Relaxed surfaces of TlPr4Te3 (I4/mmm)

Miller indices refer to the conventional cell with roughly a = 6.4 Å, c = 12.8 Å. A slab's termination, or an adsorbate's site, needn't be the most stable one. Unless it was free, the lattice is the bulk crystal's, which may come from another functional.

A (001) slab with H added as an adsorbate (1 H, 8 Pr, 6 Te and 2 Tl atoms), relaxed in RPBE with the first 8 atoms held:
17
Lattice="6.4877 0 0 0 6.4877 0 0 0 25.3175" pbc="T T F"
Te 3.244 0 6.332
Te 0 3.244 6.332
Pr 0 0 6.742
Pr 3.244 3.244 6.73
Te 0 0 9.795
Pr 3.244 0 9.795
Pr 0 3.244 9.795
Tl 3.244 3.244 9.795
Pr 6.431 0.057 12.956
Te 0.023 3.286 12.996
Te 3.202 6.464 12.996
Pr 3.267 3.221 13.066
Pr 3.488 0.066 16.116
Pr 6.422 2.999 16.116
Tl 0.266 6.221 16.327
Te 3.179 3.309 16.382
H 5.375 1.113 17.108

A (001) slab with H added as an adsorbate (1 H, 8 Pr, 6 Te and 2 Tl atoms), relaxed in RPBE with the first 8 atoms held:
17
Lattice="6.4877 0 0 0 6.4877 0 0 0 25.3175" pbc="T T F"
Tl 0 0 6.41
Te 3.244 3.244 6.386
Pr 3.244 0 6.671
Pr 0 3.244 6.671
Pr 0 0 9.758
Te 3.244 0 9.776
Te 0 3.244 9.776
Pr 3.244 3.244 9.795
Te 0.005 0.005 12.974
Pr 3.245 0.01 13.024
Pr 0.01 3.245 13.024
Tl 3.28 3.28 13
Pr 6.168 6.168 16.126
Pr 3.496 3.496 16.205
Te 2.947 0.231 16.26
Te 0.231 2.947 16.26
H 4.871 4.871 17.377

A (001) slab with H added as an adsorbate (1 H, 8 Pr, 6 Te and 2 Tl atoms), relaxed in RPBE with the first 8 atoms held:
17
Lattice="6.4877 0 0 0 6.4877 0 0 0 25.3175" pbc="T T F"
Tl 0 0 6.41
Te 3.244 3.244 6.386
Pr 3.244 0 6.671
Pr 0 3.244 6.671
Pr 0 0 9.758
Te 3.244 0 9.776
Te 0 3.244 9.776
Pr 3.244 3.244 9.795
Pr 3.239 0 13.029
Te 6.482 0 12.983
Tl 3.239 3.244 12.976
Pr 6.483 3.244 13.029
Pr 3.238 3.244 16.079
Te 3.234 0 16.401
Pr 6.481 0 16.378
Te 6.483 3.244 16.403
H 6.385 0 18.461

A (001) slab (8 Pr, 6 Te and 2 Tl atoms), relaxed in RPBE with the first 8 atoms held:
16
Lattice="6.4877 0 0 0 6.4877 0 0 0 25.3175" pbc="T T F"
Te 3.244 0 6.332
Te 0 3.244 6.332
Pr 0 0 6.742
Pr 3.244 3.244 6.73
Te 0 0 9.795
Pr 3.244 0 9.795
Pr 0 3.244 9.795
Tl 3.244 3.244 9.795
Te 0.018 3.226 12.959
Pr 0.018 6.47 13.032
Te 3.262 6.47 12.959
Pr 3.262 3.226 13.082
Pr 0.023 3.233 16.066
Pr 3.255 6.465 16.066
Te 3.273 3.215 16.423
Tl 0.013 6.475 16.367

A (001) slab with OH added as an adsorbate (1 H, 1 O, 8 Pr, 6 Te and 2 Tl atoms), relaxed in RPBE with the first 8 atoms held:
18
Lattice="6.4877 0 0 0 6.4877 0 0 0 25.3175" pbc="T T F"
Tl 0 0 6.41
Te 3.244 3.244 6.386
Pr 3.244 0 6.671
Pr 0 3.244 6.671
Pr 0 0 9.758
Te 3.244 0 9.776
Te 0 3.244 9.776
Pr 3.244 3.244 9.795
Pr 3.243 0.001 13
Tl 3.243 3.244 12.958
Pr 6.487 3.244 13
Te 6.487 0.001 13.079
Pr 3.242 3.245 16.035
Te 3.242 0.001 16.344
Te 6.486 3.245 16.344
Pr 6.486 0.001 16.709
O 6.484 0.001 18.829
H 6.481 0 19.793

A (001) slab with OH added as an adsorbate (1 H, 1 O, 8 Pr, 6 Te and 2 Tl atoms), relaxed in RPBE with the first 8 atoms held:
18
Lattice="6.4877 0 0 0 6.4877 0 0 0 25.3175" pbc="T T F"
Tl 0 0 6.41
Te 3.244 3.244 6.386
Pr 3.244 0 6.671
Pr 0 3.244 6.671
Pr 0 0 9.758
Te 3.244 0 9.776
Te 0 3.244 9.776
Pr 3.244 3.244 9.795
Pr 3.26 0.012 13.015
Pr 0.023 3.242 13.013
Tl 3.235 3.219 13.014
Te 0.014 6.486 12.984
Pr 0.363 0.347 16.211
Te 6.239 3.595 16.217
Te 3.585 6.254 16.216
Pr 3 2.989 16.265
O 1.616 1.578 17.852
H 1.019 2.188 18.322

A (001) slab (8 Pr, 6 Te and 2 Tl atoms), relaxed in RPBE with the first 8 atoms held:
16
Lattice="6.4877 0 0 0 6.4877 0 0 0 25.3175" pbc="T T F"
Tl 0 0 6.41
Te 3.244 3.244 6.386
Pr 3.244 0 6.671
Pr 0 3.244 6.671
Pr 0 0 9.758
Te 3.244 0 9.776
Te 0 3.244 9.776
Pr 3.244 3.244 9.795
Te 0 0 12.89
Tl 3.244 3.244 12.96
Pr 3.243 0 13.073
Pr 0 3.244 13.073
Pr -0.001 0 15.967
Pr 3.243 3.244 16.041
Te 3.243 0 16.502
Te -0.001 3.244 16.502
